Relaxed surfaces of CdS (F-43m)

Miller indices refer to the conventional cell with roughly a = 5.8 Å. A slab's termination, or an adsorbate's site, needn't be the most stable one. Unless it was free, the lattice is the bulk crystal's, which may come from another functional.

A (100) slab (10 Cd and 10 S atoms), relaxed in r2SCAN+rVV10:
20
Lattice="5.8114 0 0 0 5.8114 0 0 0 28.9085" pbc="T T F"
Cd 0 0 8.246
S 1.643 1.64 8.484
S 4.169 4.171 8.484
Cd 2.906 0 10.007
Cd 0 2.906 9.999
S 4.382 1.433 11.498
S 1.429 4.378 11.498
Cd 2.906 2.906 12.937
Cd 0 0 13.015
S 1.481 1.453 14.454
S 4.331 4.359 14.454
Cd 0 2.906 15.894
Cd 2.906 0 15.971
S 4.382 1.472 17.411
S 1.429 4.339 17.411
Cd 0 0 18.909
Cd 2.906 2.906 18.902
S 1.643 1.266 20.424
S 4.169 4.546 20.424
Cd 0 2.906 20.662

A (110) slab (11 Cd and 11 S atoms), relaxed in r2SCAN+rVV10 with the first 6 atoms held:
22
Lattice="4.1093 0 0 0 5.8114 0 0 0 34.9264" pbc="T T F"
Cd 0 0 15.409
S 2.055 1.453 15.409
Cd 2.055 2.906 17.463
S 0 4.359 17.463
Cd 0 0 19.518
S 2.055 1.453 19.518
S 2.055 1.559 6.9
Cd 0 0.371 7.531
Cd 2.055 2.87 9.042
S 0 4.346 9.201
S 2.055 1.467 11.197
Cd 0 5.795 11.292
Cd 2.055 2.868 13.3
S 0 4.347 13.346
Cd 2.055 2.868 21.626
S 0 4.347 21.581
Cd 0 5.795 23.634
S 2.055 1.467 23.73
S 0 4.346 25.725
Cd 2.055 2.87 25.885
Cd 0 0.371 27.395
S 2.055 1.559 28.027
